Relaxed structures: R-3m RbTmS2(10-11) on Fm-3m PrN(100)

4 cells of RbTmS2(10-11) on 9 of PrN(100), with [01-1-1] along [01-3]; the film is strained by +4.4% and −4.8% in the plane and +0.1% along its normal. The learned potential PET-MAD placed the film on the substrate, for up to three pairs of terminations. DFT then relaxed up to 6 Å on each side of the interface, with the rest of the substrate held and the rest of the film rigid, and the same atoms of each slab alone.

The interface (81 N, 81 Pr, 24 Rb, 48 S and 24 Tm atoms), relaxed in r2SCAN+rVV10:
258
Lattice="3.6786 7.3572 0 -14.7145 3.6786 0 0 0 57.6" pbc="T T F"
Pr 0.002 0.002 6.701
Pr -11.034 3.68 6.701
Pr -7.356 3.68 6.701
Pr -3.677 3.68 6.701
Pr 0.002 3.68 6.701
Pr -11.034 7.359 6.701
Pr -7.356 7.359 6.701
Pr -3.677 7.359 6.701
Pr 0.002 7.359 6.701
N -5.522 1.831 6.81
N -1.843 1.831 6.81
N -12.879 5.51 6.81
N -9.201 5.51 6.81
N -5.522 5.51 6.81
N -1.843 5.51 6.81
N 1.835 5.51 6.81
N -9.201 9.188 6.81
N -5.522 9.188 6.81
N -0.003 0.002 9.176
N -11.038 3.681 9.176
N -7.36 3.681 9.176
N -3.681 3.681 9.176
N -0.003 3.681 9.176
N -11.038 7.36 9.176
N -7.36 7.36 9.176
N -3.681 7.36 9.176
N -0.003 7.36 9.176
Pr -5.516 1.839 9.267
Pr -1.838 1.839 9.267
Pr -12.874 5.518 9.267
Pr -9.195 5.518 9.267
Pr -5.516 5.518 9.267
Pr -1.838 5.518 9.267
Pr 1.841 5.518 9.267
Pr -9.195 9.196 9.267
Pr -5.516 9.196 9.267
Pr 0 0 11.9
N -5.518 1.839 11.9
N -1.839 1.839 11.9
Pr -11.036 3.679 11.9
Pr -7.357 3.679 11.9
Pr -3.679 3.679 11.9
Pr 0 3.679 11.9
N -12.875 5.518 11.9
N -9.197 5.518 11.9
N -5.518 5.518 11.9
N -1.839 5.518 11.9
N 1.839 5.518 11.9
Pr -11.036 7.357 11.9
Pr -7.357 7.357 11.9
Pr -3.679 7.357 11.9
Pr 0 7.357 11.9
N -9.197 9.197 11.9
N -5.518 9.197 11.9
N 0 0 14.501
Pr -5.518 1.839 14.501
Pr -1.839 1.839 14.501
N -11.036 3.679 14.501
N -7.357 3.679 14.501
N -3.679 3.679 14.501
N 0 3.679 14.501
Pr -12.875 5.518 14.501
Pr -9.197 5.518 14.501
Pr -5.518 5.518 14.501
Pr -1.839 5.518 14.501
Pr 1.839 5.518 14.501
N -11.036 7.357 14.501
N -7.357 7.357 14.501
N -3.679 7.357 14.501
N 0 7.357 14.501
Pr -9.197 9.197 14.501
Pr -5.518 9.197 14.501
Pr 0 0 17.102
N -5.518 1.839 17.102
N -1.839 1.839 17.102
Pr -11.036 3.679 17.102
Pr -7.357 3.679 17.102
Pr -3.679 3.679 17.102
Pr 0 3.679 17.102
N -12.875 5.518 17.102
N -9.197 5.518 17.102
N -5.518 5.518 17.102
N -1.839 5.518 17.102
N 1.839 5.518 17.102
Pr -11.036 7.357 17.102
Pr -7.357 7.357 17.102
Pr -3.679 7.357 17.102
Pr 0 7.357 17.102
N -9.197 9.197 17.102
N -5.518 9.197 17.102
N 0 0 19.703
Pr -5.518 1.839 19.703
Pr -1.839 1.839 19.703
N -11.036 3.679 19.703
N -7.357 3.679 19.703
N -3.679 3.679 19.703
N 0 3.679 19.703
Pr -12.875 5.518 19.703
Pr -9.197 5.518 19.703
Pr -5.518 5.518 19.703
Pr -1.839 5.518 19.703
Pr 1.839 5.518 19.703
N -11.036 7.357 19.703
N -7.357 7.357 19.703
N -3.679 7.357 19.703
N 0 7.357 19.703
Pr -9.197 9.197 19.703
Pr -5.518 9.197 19.703
Pr 0 0 22.304
N -5.518 1.839 22.304
N -1.839 1.839 22.304
Pr -11.036 3.679 22.304
Pr -7.357 3.679 22.304
Pr -3.679 3.679 22.304
Pr 0 3.679 22.304
N -12.875 5.518 22.304
N -9.197 5.518 22.304
N -5.518 5.518 22.304
N -1.839 5.518 22.304
N 1.839 5.518 22.304
Pr -11.036 7.357 22.304
Pr -7.357 7.357 22.304
Pr -3.679 7.357 22.304
Pr 0 7.357 22.304
N -9.197 9.197 22.304
N -5.518 9.197 22.304
Pr -5.518 1.843 24.901
Pr -1.834 1.854 24.9
Pr -12.879 5.499 24.905
Pr -9.199 5.524 24.935
Pr -5.489 5.547 24.929
Pr -1.866 5.504 24.936
Pr 1.845 5.502 24.93
N 0.003 7.367 24.947
Pr -9.199 9.177 24.928
Pr -5.539 9.169 24.94
N -11.046 3.675 24.971
N -7.349 3.683 24.954
N -3.678 3.691 24.958
N 0.003 3.664 24.962
N -11.034 7.347 24.987
N -7.356 7.348 24.976
N 3.663 7.335 24.99
N -3.678 7.361 24.995
N -1.871 1.858 27.312
Pr -7.326 3.668 27.332
N -12.869 5.527 27.297
N -5.501 5.536 27.35
Pr -0.006 7.394 27.335
N -9.208 9.158 27.335
N -5.498 1.864 27.357
Pr -0.012 3.592 27.441
N -9.177 5.53 27.442
N 1.847 5.543 27.425
N -1.757 5.56 27.351
N -5.481 9.29 27.358
Pr -11.117 3.655 27.455
Pr -3.675 3.696 27.54
Pr -11.042 7.33 27.468
Pr 3.672 7.342 27.486
Pr -7.342 7.343 27.554
Pr -3.678 7.352 27.561
Rb -9.066 3.618 30.194
Rb 0.011 5.591 30.176
S -3.189 5.061 30.595
S -5.977 7.832 30.615
S -0.316 2.441 30.731
S -12.258 3.365 30.707
Tm -2.721 2.784 31.778
Tm -14.597 3.792 31.824
Tm -5.491 5.534 31.753
Tm -8.275 8.336 31.769
S -5.328 2.924 32.524
S -8.082 5.665 32.534
S 1.161 7.523 32.516
S -10.836 8.516 32.496
Rb -1.935 7.017 33.048
Rb -11.137 5.273 33.08
Rb -8.299 2.226 33.296
Rb 0.925 4.116 33.306
S -2.1 3.519 34.201
S -4.853 6.27 34.186
S -7.619 9.021 34.201
S -14.037 4.449 34.261
Tm -1.909 0.926 35.073
Tm -4.666 3.683 35.051
Tm -7.427 6.435 35.056
Tm -10.174 9.203 35.063
S -4.442 1.153 35.957
S -7.202 3.912 35.957
S 1.995 5.751 35.957
S -9.96 6.671 35.957
Rb -10.132 3.271 36.745
Rb -0.936 5.11 36.745
Rb -12.891 6.03 36.745
Rb -3.695 7.869 36.745
S -1.105 1.704 37.538
S -3.864 4.463 37.538
S -6.623 7.222 37.538
S -9.382 9.98 37.538
Tm -3.631 1.916 38.454
Tm -6.39 4.675 38.454
Tm 2.806 6.515 38.454
Tm -9.149 7.434 38.454
S -6.161 2.132 39.371
S -8.92 4.891 39.371
S 0.277 6.73 39.371
S -11.679 7.65 39.371
Rb 0.105 3.33 40.158
Rb -11.851 4.25 40.158
Rb -2.654 6.089 40.158
Rb -5.413 8.848 40.158
S -2.824 2.683 40.951
S -5.582 5.442 40.951
S 3.614 7.281 40.951
S -8.341 8.201 40.951
Tm -5.35 2.895 41.867
Tm -8.109 5.654 41.867
Tm 1.088 7.494 41.867
Tm -10.868 8.413 41.867
S -7.879 3.111 42.784
S 1.317 4.95 42.784
S -10.638 5.87 42.784
S -1.442 7.709 42.784
Rb -1.613 4.309 43.571
Rb -13.569 5.229 43.571
Rb -4.372 7.068 43.571
Rb -7.131 9.827 43.571
S -1.783 0.903 44.365
S -4.542 3.662 44.365
S -7.301 6.42 44.365
S -10.06 9.18 44.365
Tm -4.33 1.126 45.319
Tm -7.1 3.867 45.312
Tm 2.096 5.706 45.312
Tm -9.848 6.644 45.319
S -9.703 4.018 46.144
S -0.506 5.857 46.144
S -12.46 6.753 46.143
S -3.263 8.592 46.143
Rb -12.676 3.377 47.162
Rb -3.48 5.216 47.162
Rb -0.675 2.33 47.265
Rb -6.193 7.848 47.265
S -6.472 4.58 47.907
S 2.725 6.419 47.907
S -3.715 1.9 47.976
S -9.233 7.418 47.976
Tm -6.386 1.912 48.642
Tm -9.089 4.708 48.625
Tm 0.107 6.547 48.625
Tm -11.904 7.43 48.642
S -8.749 2.344 49.742
S 0.447 4.183 49.742
S -11.466 5.073 49.738
S -2.269 6.913 49.738
Rb -2.505 3.937 50.8
Rb -8.023 9.455 50.8

The strained slab of R-3m RbTmS2(10-11) alone (24 Rb, 48 S and 24 Tm atoms), relaxed in r2SCAN+rVV10:
96
Lattice="3.6786 7.3572 0 -14.7145 3.6786 0 0 0 34.56" pbc="T T F"
Rb -9.346 3.574 6.739
Rb -0.149 5.413 6.74
S -0.372 2.425 7.842
S -12.312 3.302 7.814
S -3.116 5.141 7.813
S -5.889 7.943 7.843
Tm -2.723 2.822 8.939
Tm -14.638 3.77 8.927
Tm -5.441 5.61 8.927
Tm -8.241 8.34 8.94
S -5.319 2.971 9.627
S -8.083 5.653 9.555
S 1.113 7.492 9.556
S -10.837 8.489 9.627
Rb -11.148 5.235 10.193
Rb -1.951 7.075 10.192
Rb -8.327 2.346 10.33
Rb 0.869 4.184 10.329
S -2.115 3.484 11.365
S -14.075 4.428 11.364
S -4.878 6.267 11.364
S -7.633 9.002 11.366
Tm -1.944 0.89 12.181
Tm -4.692 3.663 12.181
Tm -7.462 6.408 12.181
Tm -10.21 9.181 12.181
S -4.48 1.127 13.081
S -7.239 3.885 13.081
S 1.957 5.725 13.081
S -9.998 6.644 13.081
Rb -10.17 3.244 13.868
Rb -0.973 5.084 13.868
Rb -12.929 6.003 13.868
Rb -3.732 7.842 13.868
S -1.143 1.677 14.662
S -3.902 4.436 14.662
S -6.661 7.195 14.662
S -9.42 9.954 14.662
Tm -3.669 1.89 15.577
Tm -6.428 4.649 15.577
Tm 2.769 6.488 15.577
Tm -9.187 7.408 15.577
S -6.199 2.105 16.494
S -8.957 4.864 16.494
S 0.239 6.704 16.494
S -11.716 7.623 16.494
Rb 0.067 3.304 17.281
Rb -11.888 4.223 17.281
Rb -2.692 6.062 17.281
Rb -5.451 8.821 17.281
S -2.861 2.656 18.075
S -5.62 5.415 18.075
S 3.576 7.254 18.075
S -8.379 8.174 18.075
Tm -5.387 2.869 18.99
Tm -8.146 5.628 18.99
Tm 1.05 7.467 18.99
Tm -10.905 8.387 18.99
S -7.917 3.084 19.907
S 1.28 4.924 19.907
S -10.676 5.843 19.907
S -1.479 7.683 19.907
Rb -1.651 4.282 20.694
Rb -13.607 5.202 20.694
Rb -4.41 7.041 20.694
Rb -7.169 9.8 20.694
S -1.821 0.876 21.488
S -4.579 3.635 21.488
S -7.338 6.394 21.488
S -10.097 9.153 21.488
Tm -4.368 1.1 22.442
Tm -7.138 3.84 22.435
Tm 2.059 5.68 22.435
Tm -9.886 6.618 22.442
S -9.741 3.991 23.267
S -0.544 5.831 23.267
S -12.497 6.726 23.267
S -3.301 8.566 23.267
Rb -12.714 3.35 24.285
Rb -3.517 5.189 24.285
Rb -0.713 2.304 24.388
Rb -6.231 7.822 24.388
S -6.509 4.554 25.03
S 2.687 6.393 25.03
S -3.753 1.873 25.099
S -9.271 7.391 25.099
Tm -9.127 4.681 25.748
Tm 0.07 6.52 25.748
Tm -6.423 1.886 25.765
Tm -11.941 7.403 25.765
S -8.787 2.317 26.865
S 0.41 4.157 26.865
S -11.503 5.047 26.862
S -2.307 6.886 26.862
Rb -2.542 3.911 27.924
Rb -8.06 9.429 27.924
